Relaxed surfaces of UW23N48 (C222)

Miller indices refer to the conventional cell with roughly a = 11.6 Å, b = 20.1 Å, c = 12.8 Å. A slab's termination, or an adsorbate's site, needn't be the most stable one. Unless it was free, the lattice is the bulk crystal's, which may come from another functional.

A (110) slab (96 N, 2 U and 46 W atoms), relaxed in r2SCAN with the first 80 atoms held:
144
Lattice="11.6823 0 0 0 12.8464 0 0 0 35.6124" pbc="T T F"
N 0.487 9.602 12.632
N 6.202 3.257 12.683
N 2.455 5.373 12.728
N 8.365 5.366 12.77
N 2.648 11.743 12.765
N 8.393 11.775 12.764
N 0.42 3.141 12.864
N 6.303 9.59 12.859
W 1.566 10.609 13.74
W 1.467 4.299 13.849
W 7.227 4.321 13.79
W 7.361 10.716 13.867
N 2.584 9.519 14.829
N 0.484 11.643 14.791
N 8.22 3.244 14.897
N 2.624 3.328 14.899
N 0.391 5.353 14.91
N 6.142 5.366 14.859
N 6.306 11.797 14.921
N 8.454 9.706 14.956
N 4.438 1.104 15.885
N 10.085 1.204 15.985
N 10.235 7.494 15.965
N 4.373 7.474 16.071
W 3.051 2.238 16.327
U 0 0 16.358
W 5.841 0.013 16.358
W 8.632 2.238 16.388
W 0 6.423 16.358
W 5.841 6.405 16.358
W 2.907 8.548 16.358
W 8.776 8.548 16.357
N 7.309 7.474 16.644
N 1.597 1.204 16.731
N 7.244 1.104 16.83
N 1.447 7.494 16.751
N 3.462 3.244 17.818
N 9.058 3.328 17.817
N 11.291 5.353 17.805
N 3.228 9.706 17.759
N 5.377 11.797 17.794
N 5.54 5.366 17.857
N 9.098 9.519 17.886
N 11.198 11.643 17.925
W 4.321 10.716 18.848
W 4.455 4.321 18.926
W 10.215 4.299 18.867
W 10.116 10.609 18.976
N 11.263 3.141 19.852
N 3.318 5.366 19.945
N 5.379 9.59 19.857
N 5.48 3.257 20.032
N 9.227 5.373 19.988
N 9.034 11.743 19.951
N 3.289 11.775 19.952
N 11.195 9.602 20.084
N 7.288 7.481 20.903
N 1.442 1.071 21.011
N 1.422 7.48 21.033
N 7.259 1.05 21.076
W 11.651 2.131 21.345
W 5.817 8.526 21.3
W 2.892 0 21.4
W 2.892 6.423 21.4
W 8.733 6.441 21.4
W 8.733 12.834 21.4
W 5.816 2.131 21.455
W 11.65 8.526 21.5
N 10.208 1.05 21.724
N 4.343 1.071 21.789
N 4.363 7.48 21.767
N 10.179 7.481 21.897
N 6.272 9.602 22.716
N 0.305 3.257 22.767
N 8.24 5.373 22.812
N 8.433 11.743 22.849
N 2.496 11.775 22.848
N 6.204 3.141 22.948
N 2.467 5.366 22.855
N 0.406 9.59 22.943
N 3.73 10.09 7.091
N 3.064 9.559 7.91
N 2.984 2.701 8.348
N 8.943 2.695 8.31
W 4.501 10.71 8.908
W 11.514 11.692 9.627
N 0.044 9.886 9.827
W 3.422 3.119 9.914
W 9.218 3.058 9.921
N 5.436 9.571 9.91
N 3.597 11.936 9.851
N 5.334 2.811 10.01
N 3.191 5.017 10.024
N 8.99 4.959 10.055
N 11.083 2.614 10.22
N 9.816 12.133 10.151
N 0.89 12.618 10.716
N 1.588 7.492 10.796
N 7.371 7.472 10.916
N 8.039 1.644 10.971
N 2.335 1.817 11.105
W 8.831 6.319 11.25
W 0.151 8.548 11.151
W 2.982 6.319 11.261
N 10.351 7.412 11.346
W 3.164 0.065 11.425
W 6.12 1.98 11.373
W 5.931 8.473 11.391
W 0.322 1.833 11.528
W 9.162 0.173 11.642
N 4.531 7.328 11.64
N 4.883 0.64 11.858
N 10.684 0.751 12.42
W 1.336 4.334 23.841
W 7.238 4.309 23.896
W 7.242 10.704 23.893
W 1.446 10.743 23.992
N 0.045 5.331 24.7
N 2.621 3.432 24.843
N 5.97 5.265 24.788
N 8.409 3.155 24.865
N 6.455 12.148 24.872
N 2.216 9.508 25.142
N 7.867 9.548 25.104
N 0.762 12.077 25.121
U 6.998 1.12 25.472
N 5.176 1.903 25.703
N 11.126 1.912 25.777
N 9.444 6.939 25.826
N 3.586 6.944 25.905
W 0.819 0.767 26.166
W 3.609 2.797 26.238
W 10.917 5.986 26.22
W 9.62 2.871 26.284
W 5.06 5.865 26.293
W 2.182 8.027 26.266
W 7.949 8.024 26.373
N 0.641 7.151 26.789
N 2.357 1.522 26.904
N 8.35 1.637 26.932
N 6.377 6.926 26.922
N 4.327 4.27 27.12
N 10.202 4.439 27.093
N 8.468 8.74 27.801

A (111) slab (96 N, 2 U and 46 W atoms), relaxed in r2SCAN with the first 64 atoms held:
144
Lattice="11.6823 0 0 -5.7847 16.3317 0 0 0 30.4047" pbc="T T F"
W 0.056 1.16 12.544
W -2.836 9.33 12.548
W 5.898 1.174 12.556
W 3.005 9.34 12.556
N 4.45 2.259 12.907
N 1.555 10.423 12.911
N 7.372 10.366 12.949
N 10.271 2.178 12.979
N 2.609 7.603 13.034
N 8.546 7.577 13.014
N -0.278 15.77 13.033
W 7.464 6.083 13.081
N 5.653 15.749 13.082
W 1.576 6.088 13.247
W -1.354 14.285 13.217
N 8.481 4.553 13.265
N -0.307 12.766 13.277
W 4.568 14.267 13.277
N 1.525 1.824 13.43
N 7.345 1.773 13.526
N 2.67 4.622 13.48
N 4.456 9.942 13.523
N -1.361 9.966 13.459
N 5.593 12.746 13.491
W 0.081 11.05 13.828
W 2.991 2.846 13.867
W 8.804 2.845 13.868
W 5.929 10.982 13.914
N 6.382 6.247 14.546
N 0.521 6.288 14.743
N 3.431 14.46 14.725
N -2.342 14.438 14.762
N 0.418 11.058 15.642
N 3.314 2.665 15.669
N 9.125 2.891 15.685
N 6.317 10.854 15.713
W 0.056 6.237 16.529
U 5.898 6.227 16.522
W -2.836 14.407 16.533
W 3.005 14.393 16.522
N -1.346 7.387 16.832
N -4.282 15.531 16.784
N 1.535 15.451 16.885
N 5.413 4.312 17.011
N -0.408 4.514 17.003
N 4.301 7.404 16.972
N -3.33 12.694 16.984
N 2.58 12.663 17.014
W 4.331 2.85 17.199
W 10.219 3.013 17.165
W 1.443 11.211 17.17
W 7.365 11.157 17.202
N -0.406 1.505 17.263
N 5.41 1.374 17.45
N -3.161 9.745 17.429
N 2.435 9.68 17.376
N 4.476 14.997 17.463
N 1.459 6.803 17.575
N 7.495 6.943 17.558
N -1.39 14.918 17.566
W 5.93 16.108 17.742
W -2.734 8.006 17.879
W 2.847 7.968 17.927
W 0.081 15.985 17.898
N 0.673 0.878 7.889
N 6.619 0.981 7.921
N 3.346 9.204 7.93
N -0.947 10.519 8.191
W 8.965 4.393 8.49
W 6.083 12.52 8.521
W 3.122 4.261 8.558
N 5.502 10.873 8.825
U 0.278 11.994 8.822
N 7.62 5.53 8.851
N 2.67 2.612 8.969
N 8.515 2.781 9.022
N 1.804 5.378 9.075
N 4.822 13.681 9.06
N 5.442 7.599 9.248
W 4.446 9.276 9.229
N -1.185 13.409 9.169
W 1.613 0.986 9.305
W 7.517 1.13 9.359
N 4.668 4.698 9.403
N -1.218 4.925 9.365
N 1.81 13.064 9.398
N -3.165 15.686 9.379
N -0.103 7.705 9.492
N -4.101 12.784 9.477
N 2.797 15.854 9.5
W -0.933 9.407 9.705
W 6.006 5.986 9.77
W 0.228 5.98 9.941
W 3.222 14.185 9.949
W -2.73 14.03 9.955
N 0.189 10.616 10.412
N -2.483 9.397 10.733
N 0.41 1.2 10.757
N 6.29 1.262 10.777
N 3.409 9.445 10.784
N 6.396 5.997 11.551
N 0.495 5.84 11.725
N -2.5 14.112 11.787
N 3.533 14.065 11.754
N 3.223 3.136 18.676
N 9.151 3.192 18.679
N 6.263 11.342 18.691
N 0.348 11.456 18.656
N -5.329 16.064 19.512
N -2.3 7.888 19.646
N 3.269 7.924 19.706
N 0.52 15.922 19.666
W 2.988 3.14 20.48
W 8.827 3.219 20.472
W 5.996 11.34 20.493
W 0.178 11.405 20.471
N 7.439 4.441 20.894
N 2.595 1.487 21.012
N 8.384 1.58 21.006
N 1.607 4.336 20.986
N -0.157 9.732 20.976
N 5.508 9.708 21.014
N -1.222 12.55 21.032
N 4.673 12.609 20.97
W -4.255 16.199 21.057
W -1.205 8.109 21.159
W 4.443 8.094 21.168
W 1.635 16.231 21.155
N 4.623 3.679 21.296
N -4.044 11.79 21.343
N 1.823 11.936 21.269
N -1.256 3.753 21.356
N -3.282 14.561 21.524
N 5.422 6.44 21.558
N 2.702 14.656 21.614
N -0.274 6.452 21.65
W 5.933 4.773 21.844
W 0.118 4.754 21.927
W -2.767 12.916 21.903
W 3.15 12.971 21.882
N 0.485 0.073 22.382
N 6.414 0.087 22.511
N -2.228 8.393 22.486
N 3.492 8.316 22.56
